Relaxed point defects in KGaS2 (I-42d)

Each is one defect in a periodic cell, named by the atoms that it adds and removes. Nearby atoms may have rearranged, and its site needn't be the most stable one. Unless it was free, the lattice is the bulk crystal's, which may come from another functional.

One S vacancy (Ga12K12S23, charge +2), relaxed in r2SCAN:
47
Lattice="-6.9146 0 8.4268 -6.9146 0 -8.4268 -3.4573 -10.372 -4.2134" pbc="T T T"
S -8.506 -5.979 -9.867
S -7.984 -8.53 -7.305
S -8.061 -1.726 -7.24
Ga -6.909 -10.301 -6.341
Ga -6.862 -3.463 -6.282
K -10.392 -6.917 -6.034
S -5.08 -9.245 -5.318
S -5.158 -2.321 -5.29
S -12.133 -9.345 -5.206
S -8.554 -4.534 -5.222
K -13.913 -6.944 -4.25
Ga -10.341 -3.527 -4.226
K -6.898 -6.942 -4.149
K -6.911 -0.075 -3.882
S -11.406 -5.304 -3.271
S -4.617 -5.003 -3.156
S -9.297 -8.701 -3.144
S -9.383 -1.821 -3.04
K -13.826 -10.345 -2.192
K -13.652 -3.445 -2.248
Ga -10.372 -6.971 -2.13
Ga -10.364 -0.01 -2.103
K -6.937 -10.365 -1.936
K -6.976 -3.441 -1.92
Ga -3.701 -6.44 -1.792
S -12.122 -7.983 -1.06
S -8.64 -5.929 -1.052
S -5.151 -1.034 -1.095
S -5.054 -7.99 -1.036
S -11.997 -0.872 -0.672
Ga -0.272 -0.397 -0.303
K -10.306 -3.45 -0.054
Ga -6.913 -6.976 0.001
Ga -13.819 -6.897 -0.012
K -3.429 -3.436 0.028
Ga -6.894 -0.035 0
S -12.807 -5.058 0.857
S -7.978 -8.753 0.96
S -5.84 -5.263 1.046
S -7.934 -1.767 1.054
K -10.385 -6.847 1.718
Ga -6.905 -3.521 2.108
S -8.684 -4.528 3.143
S -5.163 -2.479 3.16
K -6.933 -0.037 3.884
Ga -10.326 -3.338 4.191
S -9.244 -1.661 5.307

One S vacancy (Ga12K12S23, charge -2), relaxed in r2SCAN:
47
Lattice="-6.9146 0 8.4268 -6.9146 0 -8.4268 -3.4573 -10.372 -4.2134" pbc="T T T"
Ga -10.242 -10.343 -11.935
S -8.403 -6.015 -9.767
K -10.41 -10.243 -8.363
S -8.041 -2.144 -7.798
S -7.904 -8.714 -7.49
S -5.932 -5.383 -7.072
K -10.267 -6.912 -6.673
Ga -7.098 -3.538 -6.359
Ga -6.812 -10.319 -6.28
S -5.394 -2.319 -5.373
S -11.929 -9.272 -5.331
S -8.761 -4.592 -5.153
S -5.131 -9.39 -5.12
K -13.882 -6.822 -4.322
Ga -10.266 -10.35 -4.201
Ga -10.488 -3.474 -4.182
Ga -3.667 -3.336 -4.243
K -6.761 -6.875 -4.108
S -9.374 -1.608 -3.409
S -9.209 -8.635 -3.115
S -11.47 -5.152 -2.969
S -4.608 -4.868 -2.957
Ga -3.347 -7.061 -2.845
K -13.852 -10.335 -2.064
Ga -10.301 -6.92 -2.058
K -13.879 -3.293 -2.115
K -7.102 -3.309 -2.09
Ga -10.282 -0.007 -2.038
S -5.188 -7.9 -1.213
S -8.633 -5.829 -0.955
S -5.088 -1.063 -1.018
S -11.923 -8.035 -0.921
S -11.915 -0.97 -0.88
K -3.523 -3.759 -0.29
Ga -13.754 -6.93 -0.053
Ga -6.83 -6.934 -0.033
K -10.542 -3.539 0.214
K -10.233 -10.325 0.5
S -7.982 -1.75 0.894
S -5.89 -5.202 1.199
S -7.844 -8.528 1.257
K -3.303 -0.171 1.924
K -10.386 -7.015 2.028
Ga -7.038 -3.442 2.116
S -8.873 -4.449 3.047
S -5.37 -2.394 3.292
S -9.361 -1.594 5.034

One S vacancy (Ga12K12S23, charge +1, atomic moments summing to 0.5 μB), relaxed in r2SCAN:
47
Lattice="-6.9146 0 8.4268 -6.9146 0 -8.4268 -3.4573 -10.372 -4.2134" pbc="T T T"
S -8.473 -5.948 -9.806
S -7.954 -8.604 -7.415
S -8.138 -1.852 -7.387
Ga -6.924 -10.346 -6.359
Ga -13.822 -10.326 -6.257
Ga -6.905 -3.468 -6.272
K -10.338 -6.872 -6.215
S -5.104 -9.271 -5.334
S -5.243 -2.299 -5.254
S -12.084 -9.278 -5.23
S -8.575 -4.515 -5.147
K -13.954 -6.892 -4.293
Ga -10.338 -10.356 -4.193
Ga -10.382 -3.516 -4.176
Ga -3.491 -3.39 -4.246
K -6.835 -6.91 -4.106
K -6.997 -0.019 -3.874
S -9.251 -8.656 -3.152
S -11.429 -5.307 -3.245
S -4.551 -5.031 -3.085
S -9.427 -1.811 -2.962
Ga -3.456 -6.9 -2.321
Ga -10.333 -6.94 -2.118
K -13.643 -3.419 -2.102
K -13.86 -10.285 -2.041
K -6.959 -3.444 -1.999
S -5.108 -7.989 -1.103
S -5.158 -1.04 -1.06
S -12.028 -7.975 -0.997
S -8.636 -5.882 -1.015
S -11.975 -0.817 -0.578
K -3.459 -3.615 -0.299
Ga -0.263 -0.349 -0.231
Ga -13.797 -6.89 -0.066
Ga -6.857 -6.94 -0.031
K -10.296 -3.429 0.076
S -7.956 -8.695 1.012
S -12.799 -5.102 0.962
S -5.846 -5.203 1.071
S -7.938 -1.677 1.108
K -10.386 -6.876 1.77
Ga -6.925 -3.475 2.118
K -3.488 -0.05 2.241
S -8.757 -4.493 3.044
S -5.235 -2.458 3.283
K -6.918 -0.01 4.01
S -9.279 -1.7 5.265

One S vacancy (Ga12K12S23, charge -1, atomic moments summing to 0.6 μB), relaxed in r2SCAN:
47
Lattice="-6.9146 0 8.4268 -6.9146 0 -8.4268 -3.4573 -10.372 -4.2134" pbc="T T T"
Ga -10.339 -10.094 -12.111
S -8.469 -6.134 -9.871
K -10.444 -10.358 -8.274
S -8.039 -1.889 -7.611
S -7.9 -8.754 -7.511
K -10.272 -6.917 -6.635
Ga -7.076 -3.456 -6.337
Ga -13.784 -10.31 -6.198
S -11.948 -9.243 -5.329
S -5.342 -2.375 -5.269
S -5.147 -9.304 -5.202
S -8.759 -4.54 -5.205
K -13.873 -6.824 -4.356
Ga -3.58 -3.458 -4.256
Ga -10.29 -10.335 -4.203
K -6.845 -6.86 -4.21
Ga -10.488 -3.476 -4.159
S -9.214 -8.614 -3.166
S -9.418 -1.691 -3.17
S -4.519 -5.114 -3.067
S -11.476 -5.186 -3.013
Ga -3.406 -7.269 -2.634
Ga -10.301 -6.925 -2.085
K -6.966 -3.39 -2.128
Ga -3.375 -0.007 -2.073
K -13.842 -10.369 -2.019
K -13.774 -3.324 -1.873
S -5.177 -7.997 -1.136
S -8.602 -5.83 -1.023
S -5.107 -1.068 -1.007
S -11.918 -8.045 -0.936
S -11.972 -0.808 -0.722
K -3.41 -3.696 -0.395
Ga -13.775 -6.976 -0.113
Ga -6.832 -6.902 -0.029
K -10.435 -3.463 0.053
K -10.29 -10.348 0.481
S -7.972 -1.706 0.947
S -12.897 -5.23 1.094
S -5.832 -5.137 1.086
S -7.888 -8.513 1.215
K -10.454 -6.913 1.925
Ga -6.988 -3.425 2.092
K -3.442 -0.15 2.061
S -8.823 -4.485 2.963
S -5.375 -2.399 3.349
S -9.328 -1.756 5.198

One interstitial S atom (Ga12K12S25, charge -2), relaxed in r2SCAN:
49
Lattice="-6.9146 0 8.4268 -6.9146 0 -8.4268 -3.4573 -10.372 -4.2134" pbc="T T T"
Ga -10.363 -10.333 -12.452
S -10.46 -10.218 -10.287
S -8.62 -5.993 -9.474
Ga -6.89 -6.98 -8.385
S -7.959 -2.269 -8.112
S -7.965 -8.678 -7.277
S -5.904 -5.359 -7.159
K -10.359 -6.819 -6.662
Ga -7.044 -3.445 -6.472
Ga -13.819 -10.331 -6.248
S -5.277 -2.434 -5.359
S -5.163 -9.371 -5.281
S -12.003 -9.264 -5.254
S -8.697 -4.487 -5.217
K -13.664 -6.749 -4.682
K -6.82 -6.904 -4.331
Ga -3.613 -3.493 -4.274
Ga -10.418 -3.47 -4.142
Ga -10.35 -10.281 -4.023
K -6.821 -0.252 -3.348
S -11.469 -5.242 -3.154
S -9.203 -8.599 -3.029
S -4.563 -5.101 -3.007
S -9.375 -1.843 -2.931
Ga -3.381 -7.013 -2.302
K -13.903 -3.504 -2.321
K -14.294 -10.081 -2.132
Ga -10.389 -6.921 -2.057
K -6.975 -3.52 -1.952
Ga -3.454 -0.048 -2.011
S -5.184 -7.865 -1.09
S -12.086 -8.049 -1.026
S -12.1 -0.976 -1.017
S -8.808 -5.776 -0.879
S -5.165 -1.063 -0.808
K -3.556 -3.639 -0.373
Ga -6.899 -6.801 -0.095
K -10.519 -3.342 0.245
K -10.413 -10.366 0.261
S -7.843 -8.65 0.947
S -5.942 -5.006 1.04
S -8.066 -1.531 1.257
K -10.309 -6.959 1.807
K -3.126 -0.193 2.032
Ga -6.994 -3.315 2.184
S -8.725 -4.472 3.117
S -5.255 -2.339 3.324
S -9.294 -8.059 4.444
S -9.461 -1.747 5.213

One interstitial S atom (Ga12K12S25, charge -1, atomic moments summing to 0.7 μB), relaxed in r2SCAN:
49
Lattice="-6.9146 0 8.4268 -6.9146 0 -8.4268 -3.4573 -10.372 -4.2134" pbc="T T T"
S -8.528 -5.793 -9.37
S -7.879 -2.554 -7.931
S -7.997 -8.775 -7.618
S -5.82 -5.576 -6.97
K -10.194 -6.884 -6.487
S -7.469 -0.352 -6.507
Ga -6.953 -10.359 -6.374
Ga -13.875 -10.329 -6.29
Ga -6.998 -3.727 -6.3
S -5.154 -9.227 -5.556
S -12.104 -9.23 -5.305
S -5.328 -2.497 -5.266
S -8.641 -4.625 -4.95
K -13.543 -6.672 -4.303
Ga -10.424 -10.276 -4.157
Ga -3.579 -3.448 -4.224
K -6.651 -6.918 -4.097
Ga -10.402 -3.473 -4.092
K -6.995 -0.101 -3.635
S -9.286 -8.482 -3.306
S -4.522 -4.993 -2.864
S -9.403 -1.805 -2.929
S -11.435 -5.048 -2.83
K -13.897 -3.321 -2.317
K -14.328 -10.246 -2.172
Ga -10.329 -6.888 -2.07
Ga -3.318 -6.773 -2.112
K -7.006 -3.439 -2.01
S -12.103 -8.029 -1.195
S -5.007 -7.898 -1.019
S -5.208 -0.981 -0.969
S -12.171 -0.871 -0.986
S -8.641 -5.843 -0.921
K -3.665 -3.533 -0.153
Ga -13.74 -6.983 0.011
Ga -6.805 -6.9 -0.029
K -10.617 -3.421 0.137
S -7.86 -8.794 0.73
S -8.035 -1.611 1.147
S -5.893 -5.199 1.218
K -10.094 -6.973 1.825
K -3.529 -0.01 2.074
Ga -6.996 -3.396 2.162
S -8.728 -4.486 3.163
S -5.229 -2.41 3.255
Ga -10.34 -9.927 4.196
K -7.032 -0.004 4.241
S -9.243 -7.982 4.693
S -9.422 -1.713 5.204

One interstitial K atom (Ga12K13S24, charge +1), loosely relaxed in r2SCAN:
49
Lattice="-6.9146 0 8.4268 -6.9146 0 -8.4268 -3.4573 -10.372 -4.2134" pbc="T T T"
K -9.767 -9.6 -9.635
S -8.837 -5.851 -9.453
Ga -7.053 -6.886 -8.458
S -8.073 -8.637 -7.301
S -7.921 -1.394 -7.242
Ga -6.875 -3.283 -6.401
Ga -6.908 -10.348 -6.296
K -10.348 -6.852 -6.227
S -5.198 -9.165 -5.463
S -5.034 -2.21 -5.516
S -11.985 -9.434 -5.355
S -8.591 -4.388 -5.358
K -13.736 -6.926 -4.679
K -6.968 -6.87 -4.251
Ga -10.365 -3.544 -4.193
S -11.441 -5.357 -3.358
S -4.679 -4.922 -3.283
K -6.76 -0.877 -3.175
S -9.336 -8.634 -3.041
S -9.413 -2.055 -2.786
K -13.743 -10.207 -2.675
Ga -3.574 -6.657 -2.383
K -13.79 -3.572 -2.201
Ga -10.483 -6.938 -2.061
Ga -10.362 -0.086 -2.131
K -7.002 -10.356 -1.995
K -6.885 -3.639 -1.497
S -5.306 -7.835 -1.395
S -12.256 -7.981 -1.06
S -12.15 -1.003 -1.044
S -8.828 -5.894 -0.871
S -4.999 -1.049 -0.759
Ga -6.934 -6.937 -0.079
K -10.447 -10.352 -0.036
K -10.408 -3.376 0.097
Ga -6.842 -0.011 0.135
K -3.299 -3.405 0.266
S -7.881 -8.753 0.936
S -12.887 -5.057 0.873
S -5.864 -5.227 1.051
S -7.92 -1.754 1.122
K -10.392 -6.809 1.867
Ga -6.889 -3.497 2.2
S -8.65 -4.502 3.211
S -5.18 -2.428 3.256
Ga -10.42 -10.186 4.013
Ga -10.359 -3.307 4.147
S -9.394 -8.198 4.697
S -9.307 -1.716 5.349

One interstitial Ga atom (Ga13K12S24, charge +3), loosely relaxed in r2SCAN:
49
Lattice="-6.9146 0 8.4268 -6.9146 0 -8.4268 -3.4573 -10.372 -4.2134" pbc="T T T"
S -8.568 -5.827 -9.44
Ga -6.847 -6.801 -8.287
K -10.229 -10.28 -7.841
S -7.866 -1.405 -7.255
S -7.88 -8.423 -7.04
Ga -6.97 -10.327 -6.193
Ga -6.843 -3.372 -6.156
K -10.439 -6.942 -5.991
S -8.693 -4.466 -5.495
S -12.191 -9.414 -5.201
S -5.144 -9.241 -5.001
S -5.261 -2.276 -4.996
K -13.849 -6.942 -4.307
Ga -10.366 -3.542 -4.268
K -7.101 -6.8 -4.166
Ga -3.448 -3.379 -4.15
S -9.244 -1.753 -3.367
S -16.197 -8.787 -3.152
S -11.404 -5.284 -3.217
S -4.511 -5.211 -3.215
S -9.414 -8.708 -3.113
Ga -4.506 -9.465 -2.713
K -13.886 -3.628 -2.463
Ga -10.277 -0.066 -2.265
Ga -10.427 -6.969 -2.06
Ga -3.312 -6.734 -2.13
K -6.839 -3.426 -2.03
S -12.129 -1.259 -1.569
S -8.6 -5.877 -1.216
S -5.041 -8.033 -1.091
S -5.142 -1.068 -0.901
S -12.048 -7.942 -0.804
K -10.33 -3.461 -0.3
Ga -7.093 -6.933 0.022
Ga -6.97 -0.083 0.066
K -3.395 -3.473 0.187
S -8.008 -8.749 0.944
S -12.756 -4.896 0.936
S -8.019 -1.853 1.022
S -5.872 -5.365 1.051
K -10.46 -6.812 1.959
Ga -6.975 -3.594 2.063
K -10.263 -0.022 2.301
K -3.841 -0.138 2.381
S -8.702 -4.531 3.213
S -5.262 -2.596 3.158
K -6.942 -0.127 3.985
S -9.304 -1.62 5.371
Ga -6.676 -0.161 7.976

One interstitial Ga atom (Ga13K12S24, charge +1), relaxed in r2SCAN:
49
Lattice="-6.9146 0 8.4268 -6.9146 0 -8.4268 -3.4573 -10.372 -4.2134" pbc="T T T"
Ga -10.4 -10.317 -10.123
S -8.579 -5.89 -9.678
S -7.964 -1.632 -7.598
S -8.004 -8.591 -7.409
Ga -6.986 -3.408 -6.394
Ga -6.96 -10.339 -6.323
K -10.493 -6.956 -6.28
S -8.824 -4.443 -5.556
S -5.166 -9.195 -5.52
S -5.392 -2.389 -5.114
S -12.192 -9.364 -5.043
K -7.008 -6.828 -4.475
Ga -10.425 -3.454 -4.269
K -13.862 -6.877 -4.243
Ga -3.555 -3.491 -4.222
Ga -10.371 -10.365 -3.99
S -16.269 -8.666 -3.385
S -4.597 -5.257 -3.195
S -11.412 -5.21 -3.208
S -9.299 -1.782 -3.184
S -9.278 -8.608 -3.095
K -6.867 -0.094 -3.024
K -13.879 -3.478 -2.374
Ga -3.466 -6.936 -2.159
Ga -10.358 -6.885 -2.094
Ga -10.331 -0.015 -2.134
K -13.837 -10.368 -1.948
K -6.828 -3.458 -1.894
S -12.153 -1.107 -1.304
S -12.071 -7.938 -1.023
S -8.628 -5.836 -1.033
S -5.05 -8.003 -0.891
S -5.052 -1.002 -0.757
K -10.401 -3.421 -0.205
Ga -13.828 -6.872 -0.054
K -3.387 -3.553 -0.064
K -10.411 -10.334 0.042
Ga -6.884 -6.896 -0.009
S -7.91 -8.649 1.028
S -12.808 -5.093 0.977
S -5.866 -5.144 1.054
S -8.029 -1.759 1.08
K -10.342 -6.822 1.827
Ga -6.969 -3.467 2.14
K -3.499 -0.02 2.273
S -8.724 -4.524 3.16
S -5.311 -2.388 3.267
Ga -10.385 -10.332 3.798
S -9.434 -1.72 5.229

One interstitial Ga atom (Ga13K12S24, charge +2, atomic moments summing to 0.7 μB), loosely relaxed in r2SCAN:
49
Lattice="-6.9146 0 8.4268 -6.9146 0 -8.4268 -3.4573 -10.372 -4.2134" pbc="T T T"
Ga -10.453 -10.119 -10.209
S -8.556 -5.822 -9.688
S -8.017 -8.537 -7.4
S -7.969 -1.415 -7.356
Ga -6.967 -10.294 -6.34
Ga -6.965 -3.368 -6.31
K -10.471 -6.992 -6.051
S -8.797 -4.439 -5.554
S -5.15 -9.153 -5.545
S -12.25 -9.425 -5.011
S -5.432 -2.286 -5.029
K -7.025 -6.84 -4.409
Ga -10.42 -3.476 -4.28
K -13.868 -6.882 -4.235
Ga -3.546 -3.433 -4.204
S -16.249 -8.726 -3.29
S -11.391 -5.234 -3.208
S -4.601 -5.242 -3.229
S -9.313 -1.794 -3.198
S -9.335 -8.644 -3.133
K -6.901 -0.046 -3.051
K -13.863 -3.503 -2.504
Ga -3.423 -6.842 -2.159
Ga -10.361 -6.919 -2.088
Ga -10.363 -0.075 -2.114
K -7.083 -10.362 -1.893
K -6.809 -3.448 -1.901
S -12.207 -1.161 -1.299
S -8.538 -5.911 -1.127
S -12.069 -7.908 -0.962
S -4.936 -8.092 -0.94
S -5.051 -0.996 -0.804
K -10.36 -3.477 -0.342
Ga -6.892 -6.985 0.018
Ga -13.829 -6.811 -0.023
K -3.378 -3.509 0.069
Ga -6.933 -0.058 0.194
S -12.814 -4.968 0.927
S -7.934 -8.721 1.012
S -8.016 -1.859 1.011
S -5.833 -5.283 1.083
K -10.37 -6.78 1.721
Ga -6.975 -3.56 2.098
K -10.288 -0.034 2.263
S -8.761 -4.533 3.149
S -5.297 -2.461 3.182
Ga -10.403 -10.321 3.747
K -6.958 -0.005 4.187
S -9.408 -1.689 5.25

S in place of one K atom (Ga12K11S25, charge +1), relaxed in r2SCAN:
48
Lattice="-6.9146 0 8.4268 -6.9146 0 -8.4268 -3.4573 -10.372 -4.2134" pbc="T T T"
S -8.316 -5.816 -9.775
S -11.055 -8.09 -8.835
S -9.568 -9.447 -8.474
S -7.974 -1.882 -7.676
S -8.031 -8.574 -7.291
S -5.89 -5.354 -7.097
Ga -6.994 -3.462 -6.354
K -10.447 -7.021 -5.862
S -8.77 -4.496 -5.36
S -5.388 -9.354 -5.226
S -5.324 -2.444 -5.222
S -12.28 -9.349 -5.03
K -6.943 -6.779 -4.215
Ga -3.602 -3.557 -4.233
Ga -10.403 -3.409 -4.206
K -13.795 -6.787 -4.14
S -16.252 -8.549 -3.616
S -9.291 -1.592 -3.391
S -9.317 -8.657 -3.144
S -11.414 -5.133 -3.059
S -4.513 -5.237 -2.901
K -13.882 -3.298 -2.391
K -6.94 -3.236 -2.397
K -14.015 -10.369 -2.212
Ga -3.171 -6.962 -2.192
Ga -10.321 -0.012 -2.156
Ga -10.385 -6.931 -2.088
Ga -3.546 -0.202 -2.018
S -12.154 -1.037 -1.271
S -8.645 -5.735 -1.132
S -12.048 -8.031 -0.985
S -5.215 -1.152 -0.888
Ga -13.731 -6.846 -0.064
K -3.495 -3.721 0.005
K -10.564 -3.484 0.048
Ga -6.976 -0.033 0.051
Ga -7.311 -6.715 0.305
S -7.886 -8.775 0.699
S -8.064 -1.792 1.033
S -5.91 -5.344 1.273
K -10.396 -7.165 2.038
Ga -7.028 -3.48 2.129
K -3.232 -0.03 2.206
S -8.804 -4.601 3.084
S -5.268 -2.454 3.143
K -6.949 -0.088 4.058
S -9.451 -1.705 5.086
Ga -6.97 -0.049 8.278

S in place of one K atom (Ga12K11S25, charge -1), loosely relaxed in r2SCAN:
48
Lattice="-6.9146 0 8.4268 -6.9146 0 -8.4268 -3.4573 -10.372 -4.2134" pbc="T T T"
S -8.559 -5.923 -9.582
Ga -6.906 -6.925 -8.301
S -7.913 -1.803 -7.744
S -8.012 -8.807 -7.582
S -6.047 -5.236 -7.092
K -10.409 -7.167 -6.786
Ga -13.749 -10.258 -6.352
Ga -6.951 -10.358 -6.33
Ga -7.136 -3.162 -6.047
S -4.972 -2.393 -5.67
S -8.974 -4.546 -5.597
S -5.188 -9.238 -5.387
S -12.065 -9.294 -5.199
K -13.736 -6.82 -4.278
K -6.951 -6.753 -4.292
Ga -10.528 -3.617 -4.31
Ga -3.521 -3.396 -4.271
Ga -10.318 -10.347 -4.135
S -7.514 -1.623 -4.111
S -16.235 -8.482 -3.471
S -9.268 -8.593 -3.106
S -4.563 -5.041 -3.073
S -9.355 -1.878 -3.129
S -11.475 -5.138 -2.95
Ga -3.437 -6.871 -2.214
K -13.891 -3.4 -2.086
K -13.943 -10.142 -2.018
Ga -10.337 -6.905 -2.04
K -6.843 -3.315 -1.645
S -12.037 -0.995 -1.206
S -5.122 -7.931 -1.112
S -8.614 -5.779 -1.033
S -12.006 -7.93 -0.904
S -4.994 -0.998 -0.721
Ga -6.83 -6.835 -0.083
K -3.391 -3.577 -0.132
K -10.389 -10.341 0.122
K -10.553 -3.491 0.079
S -7.868 -8.614 0.921
S -5.85 -5.137 1.117
S -8.026 -1.687 1.072
K -10.334 -6.881 1.97
K -3.254 -0.09 2.139
Ga -6.987 -3.414 2.152
S -8.666 -4.519 3.204
S -5.31 -2.367 3.29
Ga -10.364 -10.305 4.081
S -9.362 -1.727 5.274

S in place of one K atom (Ga12K11S25, charge -3), loosely relaxed in r2SCAN:
48
Lattice="-6.9146 0 8.4268 -6.9146 0 -8.4268 -3.4573 -10.372 -4.2134" pbc="T T T"
S -8.531 -5.958 -9.413
Ga -6.833 -7.01 -8.29
S -7.947 -2.349 -8.128
Ga -6.959 -0.061 -7.994
S -7.932 -8.778 -7.372
S -5.893 -5.412 -7.018
K -10.336 -7.102 -6.665
Ga -7.04 -3.436 -6.424
Ga -13.849 -10.3 -6.199
S -7.035 -0.154 -5.808
S -5.174 -2.521 -5.398
S -8.735 -4.477 -5.193
S -5.206 -9.413 -5.122
S -12.084 -9.266 -5.132
K -13.627 -6.775 -4.315
Ga -3.53 -3.538 -4.265
K -6.824 -6.879 -4.162
Ga -10.376 -10.344 -4.076
Ga -10.417 -3.41 -4.08
S -9.225 -8.62 -3.074
S -9.391 -1.649 -3.093
S -11.403 -5.129 -2.929
S -4.51 -5.087 -2.919
K -6.839 -3.081 -2.626
K -13.917 -3.47 -2.349
Ga -3.342 -6.959 -2.181
Ga -10.266 -6.896 -2.006
Ga -3.47 -0.063 -1.967
K -14.311 -10.138 -1.9
S -5.103 -7.897 -1.021
S -8.565 -5.703 -1.031
S -12.133 -0.952 -0.963
S -11.965 -8.008 -0.941
S -5.169 -1.095 -0.808
K -3.612 -3.683 -0.219
Ga -6.81 -6.796 -0.038
K -10.521 -3.414 0.121
K -10.386 -10.366 0.41
S -7.857 -8.595 0.982
S -8.061 -1.643 1.205
S -5.85 -5.164 1.276
K -10.286 -6.995 2.001
Ga -6.965 -3.379 2.186
K -3.139 -0.198 2.19
S -8.638 -4.551 3.202
S -5.292 -2.351 3.355
S -9.303 -8.177 4.663
S -9.441 -1.738 5.215

S in place of one K atom (Ga12K11S25, charge +2, atomic moments summing to 0.7 μB), loosely relaxed in r2SCAN:
48
Lattice="-6.9146 0 8.4268 -6.9146 0 -8.4268 -3.4573 -10.372 -4.2134" pbc="T T T"
S -8.374 -5.765 -9.739
S -11.009 -8.078 -8.794
S -9.543 -9.417 -8.523
S -7.983 -1.89 -7.679
S -8.025 -8.63 -7.369
S -5.892 -5.352 -7.064
Ga -6.999 -3.437 -6.336
K -10.433 -6.996 -5.823
S -8.759 -4.489 -5.343
S -5.392 -9.359 -5.233
S -5.328 -2.437 -5.192
S -12.263 -9.348 -5.049
K -6.969 -6.792 -4.178
Ga -3.595 -3.559 -4.239
Ga -10.4 -3.398 -4.207
K -13.791 -6.807 -4.139
S -16.248 -8.593 -3.554
S -9.286 -1.572 -3.418
S -9.341 -8.666 -3.111
S -11.426 -5.136 -3.078
S -4.534 -5.256 -2.921
K -13.858 -3.292 -2.398
K -6.969 -3.247 -2.369
Ga -3.158 -6.919 -2.256
Ga -10.317 -0.007 -2.166
Ga -10.395 -6.912 -2.082
Ga -3.505 -0.276 -1.999
S -12.14 -1.032 -1.257
S -8.689 -5.71 -1.109
S -12.104 -8.026 -1.024
S -5.221 -1.148 -0.9
Ga -13.692 -6.739 -0.12
K -3.535 -3.695 0.058
K -10.582 -3.478 0.073
Ga -6.981 -0.037 0.055
Ga -7.357 -6.691 0.321
S -7.866 -8.773 0.676
S -8.04 -1.834 0.994
S -5.912 -5.371 1.284
K -10.492 -0.071 1.95
K -10.391 -7.175 2.05
Ga -7.013 -3.498 2.138
K -3.254 -0.033 2.188
S -8.8 -4.612 3.093
S -5.269 -2.446 3.147
K -6.941 -0.061 4.053
S -9.418 -1.729 5.073
Ga -6.981 -0.072 8.263

S in place of one K atom (Ga12K11S25, charge -2, atomic moments summing to 0.7 μB), loosely relaxed in r2SCAN:
48
Lattice="-6.9146 0 8.4268 -6.9146 0 -8.4268 -3.4573 -10.372 -4.2134" pbc="T T T"
Ga -10.388 -10.365 -12.232
S -10.433 -10.352 -9.949
S -8.471 -5.884 -9.426
S -7.975 -2.252 -7.938
S -7.923 -8.799 -7.443
S -5.874 -5.443 -7.002
K -10.307 -7.141 -6.605
Ga -7.081 -3.582 -6.394
Ga -13.836 -10.321 -6.211
S -5.332 -2.47 -5.356
S -8.784 -4.576 -5.178
S -5.218 -9.409 -5.092
S -12.134 -9.257 -5.106
K -13.643 -6.676 -4.277
Ga -3.579 -3.428 -4.256
Ga -10.381 -10.343 -4.118
K -6.781 -6.861 -4.088
Ga -10.45 -3.455 -4.085
S -9.413 -1.656 -3.163
S -9.227 -8.618 -3.133
S -4.497 -4.997 -2.897
S -11.412 -5.097 -2.825
K -6.923 -3.15 -2.473
Ga -3.277 -6.832 -2.205
K -13.899 -3.354 -2.228
K -14.168 -10.175 -2.011
Ga -10.256 -6.913 -2.028
Ga -3.474 -0.049 -1.985
S -4.991 -7.876 -1.052
S -8.494 -5.774 -1.084
S -11.943 -8.015 -0.942
S -5.174 -1.088 -0.855
S -12.102 -0.952 -0.896
K -3.622 -3.667 -0.106
Ga -6.794 -6.879 -0.031
Ga -13.734 -7.023 0.115
K -10.503 -3.494 0.121
S -7.85 -8.69 0.882
S -8.055 -1.682 1.117
S -5.873 -5.248 1.294
K -10.272 -7.077 1.937
Ga -7.019 -3.431 2.142
K -3.178 -0.183 2.242
S -8.792 -4.522 3.094
S -5.325 -2.431 3.311
K -6.91 -0.028 4.468
S -9.295 -8.145 4.669
S -9.412 -1.691 5.175

S in place of one Ga atom (Ga11K12S25, charge +1), loosely relaxed in r2SCAN:
48
Lattice="-6.9146 0 8.4268 -6.9146 0 -8.4268 -3.4573 -10.372 -4.2134" pbc="T T T"
S -8.529 -6.067 -9.94
S -7.803 -1.503 -7.598
S -7.938 -8.527 -7.292
Ga -6.755 -3.348 -6.448
K -10.441 -6.865 -6.333
Ga -6.915 -10.297 -6.188
S -8.81 -4.162 -5.847
S -12.02 -9.325 -5.279
S -5.254 -2.347 -5.112
S -5.569 -9.192 -4.71
K -13.871 -6.942 -4.344
K -7.262 -6.604 -4.33
Ga -10.356 -3.449 -4.284
Ga -3.442 -3.408 -4.167
K -6.88 -0.016 -3.822
S -16.423 -8.783 -3.358
S -11.284 -5.346 -3.399
S -4.606 -5.191 -3.208
S -9.244 -8.75 -3.072
S -9.306 -1.833 -3.085
Ga -3.641 -6.94 -2.155
K -13.569 -3.412 -2.159
Ga -10.336 -6.994 -2.14
K -13.869 -10.352 -2.044
Ga -10.326 -0.079 -1.975
K -6.895 -3.479 -1.873
S -8.579 -5.963 -1.111
S -5.206 -1.075 -1.089
S -12.063 -7.962 -1.015
S -5.085 -8.026 -0.825
S -11.751 -1.121 -0.541
K -10.383 -10.356 -0.257
K -3.349 -3.536 -0.286
Ga -13.848 -6.903 -0.094
Ga -6.883 -0.023 0.04
Ga -6.934 -6.99 0.078
K -10.143 -3.618 0.086
S -12.775 -5.068 0.823
S -5.897 -5.153 1.022
S -7.968 -1.702 1.125
S -7.995 -8.736 1.161
K -10.565 -7.012 2.122
Ga -6.939 -3.462 2.15
K -3.385 -0.06 2.276
S -8.744 -4.516 3.11
S -5.292 -2.422 3.333
S -10.389 -10.312 3.897
S -9.272 -1.664 5.358
